Relaxed surfaces of Cs5TlSc2B4O12 (P-1)

Miller indices refer to the conventional cell with roughly a = 8.1 Å, b = 7.1 Å, c = 15.8 Å, alpha = 90.3°, beta = 88.2°, gamma = 90.1°. A slab's termination, or an adsorbate's site, needn't be the most stable one. Unless it was free, the lattice is the bulk crystal's, which may come from another functional.

A (001) slab (8 B, 10 Cs, 24 O, 4 Sc and 2 Tl atoms), relaxed in r2SCAN:
48
Lattice="7.1207 0 0 -0.0091 8.0825 0 0 0 31.2559" pbc="T T F"
Tl 5.482 0.522 8.457
Cs 2.093 2.439 8.654
O 3.312 7.808 9.047
O 2.907 5.424 9.481
B 3.687 6.568 9.458
O 4.913 2.816 9.754
O 4.953 6.375 10.059
B 6.027 2.779 10.549
O 6.952 1.773 10.585
Sc 4.228 4.56 10.786
Cs 0.614 6.633 10.987
O 6.181 3.819 11.481
O 2.544 3.313 11.611
Cs 4.126 0.486 12.128
Sc 0.649 2.581 12.395
B 2.531 4.236 12.674
O 3.505 5.197 12.655
O 1.266 0.763 13.124
O 1.51 4.107 13.579
B 7.094 0.606 13.68
O 6.428 1.843 13.789
O 6.537 7.505 13.984
Cs 5.767 4.793 14.638
Cs 2.074 6.661 15.014
Cs 5.071 0.822 16.242
Cs 1.377 2.689 16.618
O 0.599 8.06 17.272
O 0.717 5.64 17.467
B 0.051 6.877 17.576
O 5.635 3.376 17.677
O 5.878 6.719 18.131
O 3.64 2.285 18.601
B 4.614 3.247 18.582
Sc 6.496 4.902 18.861
Cs 3.019 6.997 19.128
O 4.601 4.17 19.645
O 0.964 3.664 19.775
Cs 6.53 0.85 20.269
Sc 2.917 2.923 20.47
B 1.118 4.703 20.707
O 0.192 5.71 20.671
O 2.191 1.108 21.197
O 2.232 4.667 21.502
B 3.458 0.915 21.798
O 4.238 2.059 21.775
O 3.824 7.758 22.209
Cs 5.052 5.044 22.602
Tl 1.663 6.961 22.799

A (001) slab (8 B, 10 Cs, 24 O, 4 Sc and 2 Tl atoms), relaxed in r2SCAN:
48
Lattice="7.1207 0 0 -0.0091 8.0825 0 0 0 31.0365" pbc="T T F"
Cs 4.973 0.793 8.265
Cs 1.374 2.781 8.777
O 0.487 0.009 8.999
B 0.029 6.903 9.43
O 0.739 5.7 9.47
O 5.728 3.289 9.737
O 5.858 6.756 10.037
O 3.695 2.239 10.595
B 4.658 3.215 10.579
Sc 6.492 4.965 10.804
Cs 2.96 6.954 11.07
O 4.56 4.198 11.584
O 1.03 3.706 11.686
Cs 6.549 0.8 12.19
Sc 2.921 2.997 12.421
O 0.129 5.668 12.635
B 1.076 4.692 12.697
O 2.205 1.174 13.078
O 2.124 4.593 13.578
B 3.43 0.952 13.708
O 4.178 2.126 13.866
O 3.858 7.805 14.071
Cs 5.073 5.128 14.67
Tl 1.695 7.028 15.02
Tl 5.417 1.055 16.016
Cs 2.039 2.955 16.366
O 3.253 0.277 16.966
O 2.934 5.956 17.17
B 3.682 7.131 17.329
O 4.988 3.49 17.458
O 4.907 6.909 17.958
B 6.035 3.391 18.34
O 6.983 2.414 18.402
Sc 4.191 5.085 18.616
Cs 0.563 7.283 18.846
O 6.082 4.377 19.351
O 2.552 3.884 19.453
Cs 4.152 1.128 19.967
Sc 0.62 3.118 20.233
O 3.417 5.844 20.442
B 2.454 4.867 20.457
O 1.253 1.327 20.999
O 1.384 4.793 21.299
B 7.083 1.179 21.607
O 6.373 2.382 21.566
O 6.624 8.074 22.038
Cs 5.738 5.302 22.26
Cs 2.138 7.289 22.772

A (102) slab (16 B, 20 Cs, 48 O, 8 Sc and 4 Tl atoms), relaxed in r2SCAN with the first 34 atoms held:
96
Lattice="7.1207 0 0 0.0149 22.2183 0 0 0 28.256" pbc="T T F"
B 0.066 19.99 11.954
O 4.948 8.344 12.113
O 5.893 19.48 12.225
Tl 5.453 11.279 12.335
B 2.537 5.073 12.43
O 3.279 10.061 12.445
Cs 5.063 0.14 12.461
B 1.106 16.189 12.606
O 0.613 21.026 12.601
O 1.506 4.35 12.965
Cs 0.598 7.939 13.007
O 3.501 5.771 13.103
O 2.169 15.509 13.143
Cs 3.021 18.901 13.146
O 0.162 16.918 13.262
Cs 2.077 12.366 13.958
Cs 1.385 1.175 14.065
Cs 5.778 4.056 14.191
Cs 5.101 15.083 14.298
O 7.016 10.532 14.995
Cs 4.157 8.549 15.11
O 5.009 11.941 15.113
Cs 6.579 19.511 15.249
O 3.677 21.679 15.153
O 5.657 0.881 15.291
O 6.565 6.423 15.655
B 6.071 11.261 15.65
B 4.626 0.158 15.826
Cs 2.1 5.092 15.795
O 3.898 17.389 15.811
Tl 1.724 16.171 15.921
O 1.285 7.969 16.031
O 2.23 19.106 16.143
B 7.112 7.46 16.302
Cs 2.122 6.836 8.48
Cs 1.416 17.673 8.557
O 7.103 5.014 9.233
Cs 4.171 2.989 9.379
O 4.916 6.131 9.382
O 3.648 16.053 9.4
O 5.826 17.193 9.52
Cs 6.574 13.888 9.635
Cs 1.661 21.683 9.726
O 6.392 0.872 9.88
B 6.086 5.636 9.883
B 4.679 16.675 10.038
Tl 2.003 10.58 10.18
O 4.033 11.785 10.156
O 1.225 2.293 10.314
B 7 1.881 10.508
O 2.254 13.403 10.534
B 3.545 12.912 10.723
O 2.944 8.19 10.94
Sc 0.659 4.139 11.024
O 2.588 5.157 11.021
O 0.744 19.191 11.007
Sc 2.958 15.243 11.2
O 1.032 16.198 11.192
O 6.204 5.669 11.307
Sc 4.283 6.569 11.328
O 6.335 2.723 11.43
O 4.576 16.698 11.462
Sc 6.491 17.683 11.468
O 4.321 13.707 11.577
B 3.721 8.92 11.837
B 3.456 18.53 16.419
O 2.857 13.743 16.68
O 0.828 2.509 16.826
Sc 0.687 9.767 16.788
O 2.602 10.752 16.794
Sc 2.895 20.881 16.928
O 0.974 21.781 16.95
O 6.146 11.252 17.064
Sc 4.22 12.207 17.056
O 4.574 0.074 17.235
Sc 6.503 1.092 17.232
O 6.434 8.258 17.249
O 4.233 19.26 17.316
B 3.633 14.538 17.533
B 0.163 3.35 17.748
O 4.924 14.047 17.722
O 5.938 2.938 17.942
O 3.144 15.665 18.1
Tl 5.174 16.87 18.076
B 2.498 10.774 18.218
O 0.771 4.36 18.376
B 1.092 21.813 18.373
Cs 5.516 5.766 18.53
Cs 0.604 13.562 18.621
O 1.352 10.257 18.736
Cs 2.992 2.243 18.877
O 3.53 11.397 18.856
O 2.262 21.319 18.875
O 0.059 0.217 19.023
Cs 5.762 9.777 19.699
Cs 5.056 20.614 19.776
